Relaxed structures: amorphous Si64Sr29Al7 oxide

A learned potential made each cell by melting and quenching, and DFT then relaxed it at 0 K.

A cell of the glass, with its volume free (Al2O62Si24Sr11), relaxed in r2SCAN+rVV10:
99
Lattice="11.3152 0 0 0 11.3152 0 0 0 11.3152" pbc="T T T"
O 11.196 0.448 0.025
O 4.035 4.215 0.1
O 9.524 9.583 0.292
O 5.565 1.993 0.399
Si 10.377 3.986 0.444
O 5.123 6.618 0.392
Si 4.151 7.886 0.382
Si 6.075 0.46 0.569
O 2.926 2.016 1.042
Si 4.259 2.841 0.974
O 7.545 0.453 1.25
Sr 1.752 5.401 1.168
O 0.305 3.523 1.322
O 8.566 7.407 1.312
O 9.429 4.952 1.424
Sr 7.573 3.314 1.472
O 11.222 6.947 1.51
O 5.017 11.001 1.475
O 4.19 8.554 1.884
O 2.399 10.529 1.947
Si 9.766 6.474 1.987
Si 3.885 10.16 2.29
Sr 0.488 1.394 2.361
O 4.931 3.328 2.441
Sr 0.403 9.127 2.549
Si 8.299 0.078 2.705
O 9.846 11.153 2.654
O 3.45 5.572 2.842
O 7.863 1.497 3.5
Si 4.311 4.423 3.475
O 7.43 10.238 3.503
O 9.592 6.546 3.572
O 4.424 10.206 3.86
O 1.785 7.638 4.094
O 5.462 5.2 4.343
Sr 4.134 7.501 4.293
O 1.427 0.299 4.416
O 10.44 2.547 4.513
O 0.998 4.92 4.517
Al 6.039 10.438 4.541
O 3.415 3.534 4.58
Si 7.355 1.727 5.034
Sr 8.674 8.237 4.975
O 10.858 9.587 4.988
O 6.958 3.283 5.108
Si 1.262 6.544 5.116
O 6.069 0.74 5.275
Si 2.241 4.324 5.421
Sr 9.913 4.925 5.361
Si 0.522 10.773 5.425
Si 6.522 4.793 5.541
O 7.69 5.838 5.597
Sr 3.393 1.064 5.656
O 6.253 9.129 5.718
Si 10.161 1.827 5.883
O 2.669 5.845 5.899
O 8.55 1.468 6.114
O 0.038 6.831 6.068
O 10.952 0.499 6.361
O 1.859 3.143 6.497
O 1.572 10.116 6.542
O 3.981 9.363 6.835
O 5.709 4.655 6.96
O 10.554 2.906 7.124
Si 5.473 8.784 7.107
O 5.261 7.182 7.194
O 8.738 8.001 7.385
Sr 11.017 8.773 7.574
Si 2.758 10.095 7.672
Si 0.772 3.146 7.774
O 3.212 0.256 8.044
Si 5.746 5.871 8.046
O 0.834 4.696 8.218
O 9.782 5.721 8.306
Si 8.636 6.894 8.518
O 6.127 9.378 8.459
O 7.206 6.167 8.637
O 0.963 2.101 8.931
O 2.205 9.197 8.878
Si 11.192 5.637 9.13
O 4.804 5.55 9.312
O 0.578 7.071 9.297
O 10.411 10.414 9.253
Sr 9.914 1.465 9.387
O 9.083 7.485 9.982
Si 6.005 9.569 10.059
Al 1.575 8.199 10.166
Sr 2.202 0.608 10.438
O 6.125 11.159 10.382
O 11.025 4.936 10.572
O 4.573 9.029 10.6
Si 10.778 10.294 10.813
Si 5.261 5.213 10.867
O 7.096 8.806 10.938
O 6.65 4.559 11.11
O 0.743 9.344 11.145
O 9.369 2.876 11.216
O 2.677 7.406 11.259
Si 8.595 8.299 11.289

A cell of the glass, with its volume free (Al2O62Si24Sr11), relaxed in r2SCAN+rVV10:
99
Lattice="11.3834 0 0 0 11.3834 0 0 0 11.3834" pbc="T T T"
O 5.205 2.272 0.099
O 6.185 6.963 0.377
Si 9.328 5.034 0.537
Si 2.434 10.938 0.474
O 1.449 0.809 0.654
Si 4.896 0.903 0.82
O 9.162 3.488 0.949
Si 7.773 11.051 0.886
O 2.767 7.938 0.99
O 6.173 11.346 1.084
O 8.629 0.992 1.219
Sr 0.979 6.253 1.318
O 8.196 9.723 1.645
Sr 10.851 10.616 1.843
O 9.567 5.873 1.926
O 2.567 10.285 1.939
O 4.093 1.207 2.179
O 2.33 4.549 2.226
O 4.909 8.905 2.178
Si 3.326 8.858 2.28
Sr 7.004 7.797 2.539
O 11.305 8.221 2.473
Sr 9.155 2.402 3.201
Si 9.265 5.65 3.544
O 11.039 0.999 3.685
Si 4.406 1.554 3.708
Si 2.696 4.125 3.675
O 7.739 5.256 3.696
O 2.732 8.4 3.718
O 6.005 1.43 3.928
Si 10.669 8.263 3.925
O 3.987 3.106 3.992
O 9.743 9.642 3.995
O 10.384 4.551 4.08
O 9.555 7.093 4.209
O 1.121 10.325 4.335
O 1.439 3.45 4.517
O 3.187 5.423 4.59
O 3.653 0.544 4.699
O 8.016 0.037 4.811
Si 0.317 0.23 4.91
Si 1.879 8.897 5.05
Si 7.001 1.263 5.224
Si 0.128 4.118 5.245
O 0.333 8.207 5.174
O 7.85 2.618 5.267
Si 9.154 10.391 5.314
Sr 6.117 4.538 5.35
O 0.797 5.507 5.866
Si 2.41 5.93 5.929
O 1.389 0.851 6.031
O 10.454 11.171 5.957
Si 2.889 0.136 6.067
O 2.45 7.551 6.085
O 2.729 9.899 6.159
O 8.573 9.264 6.284
O 10.92 3.18 6.362
O 6.203 6.742 6.531
O 6.184 1.044 6.558
O 3.109 5.336 7.235
O 3.591 0.766 7.368
O 7.419 4.639 7.467
Sr 8.808 2.759 7.621
Si 7.203 6.199 7.676
O 8.663 6.992 7.688
Sr 4.312 7.559 7.744
Sr 2.057 3.007 7.76
Si 8.841 8.616 7.765
Al 5.219 0.997 7.995
Sr 0.202 6.822 8.173
O 8.642 0.318 8.279
O 10.321 8.901 8.284
Sr 11.012 11.159 8.479
O 7.637 9.229 8.68
O 5.235 2.515 8.852
O 0.601 4.578 8.85
O 5.964 11.142 8.985
O 6.483 6.599 9.139
Si 7.563 10.842 9.076
O 1.27 1.32 9.36
O 9.901 3.176 9.78
O 3.688 8.417 9.874
Si 11.21 4.061 10.117
O 7.52 2.291 10.239
Si 6.025 2.903 10.217
O 1.261 7.271 10.317
O 5.915 4.491 10.528
Si 6.645 5.925 10.646
O 7.903 10.741 10.67
Si 0.665 1.584 10.815
Si 2.368 8.301 10.769
O 10.534 0.96 10.933
O 8.222 5.627 10.938
O 1.707 9.851 10.885
Sr 5.618 9.172 10.999
Al 9.079 2.128 11.11
O 10.718 5.306 11.094
O 0.731 3.17 11.165
O 3.907 11.331 11.293

A cell of the glass, with its volume free (Al4O62Si23Sr10), relaxed in r2SCAN+rVV10:
99
Lattice="11.3247 0 0 0 11.3247 0 0 0 11.3247" pbc="T T T"
O 3.619 3.062 0.045
O 10.318 5.984 0.102
O 3.13 7.609 0.161
O 4.868 0.57 0.544
Si 9.528 2.576 0.526
O 7.497 7.706 0.542
O 1.499 4.62 0.676
O 10.114 1.09 0.876
O 9.613 9.809 0.909
Si 11.272 5.094 0.994
Si 6.21 8.538 0.974
O 2.961 9.973 1.05
Si 1.642 10.926 0.964
Si 6.341 0.112 1.117
O 3.963 5.366 1.052
O 2.118 1.112 1.198
Al 3.778 1.752 1.166
O 10.645 3.569 1.185
O 8.144 2.921 1.321
Sr 6.608 5.226 1.394
Si 3.718 6.91 1.515
Si 10.199 11.008 1.715
O 5.228 7.49 1.821
Sr 9.668 7.635 1.811
O 6.428 9.924 1.781
O 0.487 10.685 2.101
O 6.679 1.058 2.388
O 0.181 5.802 2.478
Si 7.38 2.463 2.723
O 2.757 7.111 2.747
O 4.064 2.317 2.779
Sr 1.354 2.974 2.823
O 8.38 5.927 2.84
O 9.506 11.187 3.166
O 6.538 3.663 3.282
Al 1.479 6.304 3.573
O 8.44 2.128 3.936
Si 9.641 1.096 4.208
O 11.075 1.769 4.155
Si 4.03 2.123 4.402
O 2.123 4.893 4.371
Si 8.769 5.868 4.378
O 9.715 7.231 4.59
O 2.47 1.836 4.668
Sr 1.366 11.074 4.731
O 1.012 7.568 4.769
O 4.943 0.848 4.993
O 9.468 4.612 5.061
O 4.503 3.429 5.262
O 7.393 6.183 5.279
O 10.573 9.551 5.253
Al 3.539 4.874 5.439
O 4.706 6.226 5.362
Si 10.897 7.937 5.394
O 9.349 0.501 5.701
Sr 7.432 3.45 5.826
O 3.398 10.08 5.83
O 7.992 9.574 6.129
Sr 0.112 3.24 6.224
Si 6.084 6.481 6.154
Si 9.425 10.309 6.207
Si 4.45 11.217 6.236
Sr 3.072 7.851 6.697
O 5.903 8.025 6.669
O 1.022 0.862 6.77
O 2.903 5.364 7.013
O 10.974 7.685 7.009
O 5.742 10.608 7.096
Si 6.782 9.316 7.225
O 3.788 0.926 7.348
O 6.329 5.492 7.463
O 9.538 3.099 7.575
Si 2.208 1.349 7.698
O 10.06 10.124 7.685
O 2.099 2.937 7.948
Si 10.904 8.805 8.217
Al 3.122 4.292 8.365
O 1.116 9.393 8.353
O 8.165 0.962 8.594
O 7.203 3.277 8.609
O 4.761 3.693 8.608
Si 8.675 2.467 8.745
O 7.354 9.018 8.669
Si 6.133 4.509 8.815
O 2.05 0.589 9.145
Sr 5.767 1.085 9.316
O 10.252 8.315 9.542
Si 1.766 10.385 9.472
O 3.194 9.637 9.716
O 2.835 5.137 9.849
Sr 8.394 6.838 9.768
Sr 8.911 10.466 10
O 6.491 5.297 10.146
O 9.311 2.765 10.265
O 0.931 10.481 10.87
O 5.259 9.047 11.056
O 7.256 0.316 11.164
Si 3.656 9.1 11.167
Si 2.984 4.534 11.31

A cell of the glass, with its volume free (Al2O62Si24Sr11), relaxed in r2SCAN+rVV10:
99
Lattice="11.1579 0 0 0 11.1579 0 0 0 11.1579" pbc="T T T"
Si 10.408 4.834 0.461
O 0.116 8.799 0.506
O 10.658 0.157 0.622
O 2.16 7.307 0.652
Al 3.898 7.307 0.659
Sr 8.579 9.82 0.65
O 6.223 10.887 0.669
Si 0.71 10.334 0.841
O 1.833 1.838 1
Sr 7.712 1.989 0.993
O 0.601 4.116 1.012
Si 4.201 4.381 1.427
O 4.875 8.602 1.384
Si 8.384 6.622 1.558
O 9.606 5.561 1.689
O 4.298 5.953 1.714
Si 5.327 10.128 1.743
Si 1.447 3.116 1.947
O 5.607 3.647 1.868
O 7.077 5.843 2.162
O 3.896 10.806 2.22
O 2.956 3.759 2.31
O 8.587 8.004 2.314
O 1.283 10.236 2.401
O 8.429 0.203 2.494
Si 6.75 4.372 2.813
O 7.987 3.411 2.912
O 6.247 9.976 3.15
Si 2.717 10.266 3.206
O 0.787 2.789 3.348
Sr 5.631 7.457 3.45
Sr 10.662 8.536 3.463
Si 7.553 10.871 3.722
O 2.935 8.803 3.873
O 5.909 4.758 4.156
O 2.719 0.243 4.432
O 7.04 1.014 4.573
Sr 9.575 2.967 4.731
O 9.921 6.516 4.696
Sr 2.659 2.953 4.805
O 8.416 9.929 4.752
O 1.303 7.182 4.853
O 3.975 7.014 5.341
O 5.238 2.643 5.533
Si 0.072 6.335 5.546
Si 2.65 7.983 5.485
O 6.515 7.144 5.613
O 10.76 9.432 5.639
O 9.905 0.901 5.704
Si 6.085 4.082 5.653
O 5.045 11.133 5.738
O 0.487 4.759 5.821
Si 9.608 10.527 5.848
Si 3.459 10.961 5.846
Si 6.105 1.239 5.894
O 7.6 3.912 6.073
O 2.986 9.47 6.201
Si 5.214 6.679 6.398
Sr 8.596 7.667 6.455
O 5.193 5.05 6.624
O 2.934 0.722 7.046
O 1.781 3.058 7.089
O 10.94 6.881 7.101
O 2.259 7.472 7.136
O 6.749 1.338 7.319
O 8.785 10.079 7.264
Si 0.584 4.107 7.373
O 5.018 7.466 7.75
O 10.385 3.467 7.874
Si 1.127 6.814 8.05
Al 2.78 2.094 8.098
O 1.251 5.236 8.378
Sr 7.951 3.904 8.497
O 8.007 6.374 8.529
Sr 1.982 9.901 8.455
O 4.231 2.81 8.645
Si 9.384 10.187 8.785
O 10.912 10.62 8.78
O 4.304 9.611 9.139
Si 5.023 8.186 9.189
Sr 6.107 0.102 9.27
O 1.09 7.751 9.383
O 9.157 8.655 9.43
O 1.897 1.509 9.507
O 6.634 8.504 9.53
Si 7.958 7.519 9.617
O 8.54 0.078 9.714
Sr 10.587 1.698 9.747
O 6.355 2.694 10.211
Si 4.764 2.808 10.159
O 4.456 7.107 10.218
O 4.132 1.373 10.818
O 9.5 3.768 10.825
Si 2.546 1.069 10.943
O 10.982 6.181 10.859
O 4.03 3.991 11.021
Si 0.815 7.448 10.982
O 2.063 10.653 11.087
O 8.067 6.987 11.152

A cell of the glass, with its volume free (Al2O62Si24Sr11), relaxed in r2SCAN+rVV10:
99
Lattice="11.4178 0 0 0 11.4178 0 0 0 11.4178" pbc="T T T"
O 9.388 6.712 0.071
Si 8.759 5.282 0.373
O 0.457 8.73 0.515
Sr 4.711 5.842 0.61
O 7.268 5.441 0.969
Si 11.275 1.495 1.195
Si 9.029 10.931 1.152
O 0.96 0.349 1.399
O 9.61 4.331 1.479
O 0.683 5.344 1.526
O 4.48 8.175 1.46
O 9.784 0.919 1.579
O 5.303 2.322 1.648
O 7.525 11.016 1.71
O 9.639 9.595 1.807
Si 11.095 8.882 1.874
O 2.891 10.16 1.946
Sr 7.539 2.805 2.021
Si 11.068 4.225 2.17
O 0.12 2.706 2.253
O 10.713 7.442 2.589
Si 4.152 9.256 2.572
Si 1.582 10.865 2.634
Si 0.419 6.305 2.833
O 5.252 10.44 2.847
O 0.504 9.705 3.02
Sr 8.226 6.965 3.087
O 4.199 5.78 3.243
Si 6.846 10.554 3.151
Sr 4.025 1.433 3.504
O 11.055 5.033 3.63
O 7.522 4.676 3.668
O 1.589 6.863 3.704
O 1.957 0.253 3.928
O 6.909 0.618 3.914
O 7.468 9.294 3.895
O 3.757 8.648 4.024
O 2.993 3.453 4.156
Al 3.26 7.019 4.169
Si 3.924 4.674 4.441
Si 6.964 4.21 5.062
O 5.333 4.223 5.189
Si 6.856 1.177 5.444
O 7.447 2.676 5.363
O 9.323 6.706 5.359
O 3.297 5.811 5.528
O 5.279 1.273 5.82
Sr 0.694 5.723 5.938
Sr 1.213 10.494 5.988
O 7.747 0.182 6.341
O 7.392 5.165 6.329
O 1.425 8.019 6.395
O 10.148 10.516 6.4
Sr 8.269 8.782 6.5
O 9.838 1.788 6.62
Si 8.924 5.767 6.606
O 9.903 4.412 6.72
O 3.044 0.284 6.873
Si 9.29 0.299 6.965
Si 4.342 1.083 7.194
Sr 5.027 5.447 7.497
Si 9.652 3.053 7.622
O 6.135 8.007 7.739
O 4.082 2.597 7.849
Si 1.925 7.903 7.908
O 9.033 6.601 7.951
O 3.548 7.625 7.976
O 5.453 0.468 8.213
O 8.212 3.017 8.345
O 1.204 6.434 8.455
O 9.033 0.252 8.572
O 10.867 2.929 8.662
Si 4.893 8.214 8.744
O 2.991 4.654 8.848
O 1.433 8.999 8.947
O 8.907 9.064 9.043
Si 3.318 3.073 9.207
O 6.421 4.747 9.288
O 4.497 9.722 9.271
O 1.89 2.301 9.384
Si 8.516 10.511 9.575
Si 5.424 11.036 9.581
Si 7.47 3.616 9.702
Si 1.903 5.566 9.701
Sr 7.494 7.027 9.729
Si 0.482 2.95 9.871
Sr 10.828 7.843 9.875
O 6.926 10.52 9.86
O 5.121 7.331 10.064
O 0.767 4.51 10.237
O 8.754 4.339 10.461
O 4.124 3.113 10.578
O 6.889 2.486 10.727
O 4.827 0.415 10.825
O 2.498 6.48 10.828
O 9.225 10.847 10.994
O 11.314 2.12 11.132
Sr 2.788 8.936 11.082
Al 5.265 2.034 11.366

A cell of the glass, with its volume free (Al4O62Si23Sr10), relaxed in r2SCAN+rVV10:
99
Lattice="11.257 0 0 0 11.257 0 0 0 11.257" pbc="T T T"
Si 4.313 7.701 0.09
O 1.534 9.892 0.06
O 4.152 6.092 0.163
O 1.351 1.317 0.26
Si 10.83 4.207 0.527
O 1.123 7.352 0.463
O 5.801 8.125 0.494
O 7.354 10.145 0.476
O 9.736 5.211 1.095
Si 1.8 8.7 1.085
O 3.406 8.44 1.276
O 4.56 3.79 1.555
Si 4.116 5.292 1.631
Sr 10.729 1.143 1.735
Sr 10.104 7.583 1.728
O 0.579 3.721 1.787
Sr 3.046 1.95 1.939
Si 8.091 10.037 1.939
O 9.652 10.279 1.879
O 2.552 5.46 2.086
O 8.568 1.937 2.459
O 7.862 8.533 2.522
O 1.089 8.986 2.5
O 5.013 6.332 2.581
Sr 8.138 4.236 2.669
Si 1.33 4.744 2.84
O 1.413 0.392 2.969
O 7.169 10.97 2.971
Sr 4.929 9.013 3.312
O 0.374 5.935 3.365
Si 7.926 1.045 3.592
Si 1.401 10.21 3.646
O 9.207 6.575 3.889
O 1.906 3.713 3.994
Si 5.299 6.143 4.206
Al 8.092 7.894 4.152
O 6.795 1.953 4.339
O 10.043 4.079 4.318
O 2.83 9.844 4.293
O 6.567 4.953 4.411
O 6.472 7.399 4.391
O 4.147 4.959 4.473
Si 10.408 5.63 4.502
O 9.116 0.475 4.595
O 4.095 2.385 4.565
O 0.091 10.03 4.67
Si 3.25 3.77 5.009
O 4.279 7.247 5.137
O 8.941 9.072 5.128
Si 9.843 10.411 5.215
Si 5.493 1.969 5.335
O 10.99 6.003 5.944
Si 6.69 4.676 6.004
O 5.372 0.642 6.155
Sr 0.272 3.426 6.271
O 5.855 3.277 6.351
O 2.776 3.86 6.517
Sr 3.295 10.639 6.539
O 1.506 1.067 6.649
O 8.187 4.58 6.557
Si 4.993 7.291 6.604
O 5.97 5.972 6.664
O 10.116 10.71 6.797
O 5.5 8.788 6.905
Sr 11.208 8.1 7.07
O 2.198 8.694 7.747
O 4.031 6.777 7.825
O 7.632 10.813 7.767
Al 6.198 9.854 8.122
Si 1.624 1.362 8.197
Si 8.271 4.828 8.234
Si 9.206 10.709 8.172
Sr 7.189 1.956 8.251
O 8.681 6.361 8.463
O 3.193 1.744 8.609
O 0.584 2.525 8.636
O 9.352 3.635 8.575
Sr 4.36 4.194 8.59
O 4.899 10.906 8.64
Si 2.966 7.668 8.668
O 6.833 4.372 8.769
O 9.528 9.249 8.777
O 9.513 0.835 9.008
O 1.422 0.03 9.157
O 2.057 6.465 9.305
Al 10.282 2.409 9.415
O 6.742 8.828 9.409
Si 4.357 0.915 9.49
Al 9.179 7.664 9.479
O 10.87 7.236 9.636
O 5.417 2.056 9.759
O 3.777 8.292 9.948
Si 0.818 6.487 10.338
Si 1.925 0.091 10.712
O 0.576 4.951 10.73
O 3.576 0.283 10.805
Si 7.089 8.738 10.955
O 10.254 2.85 11.113
O 8.432 7.822 11.056
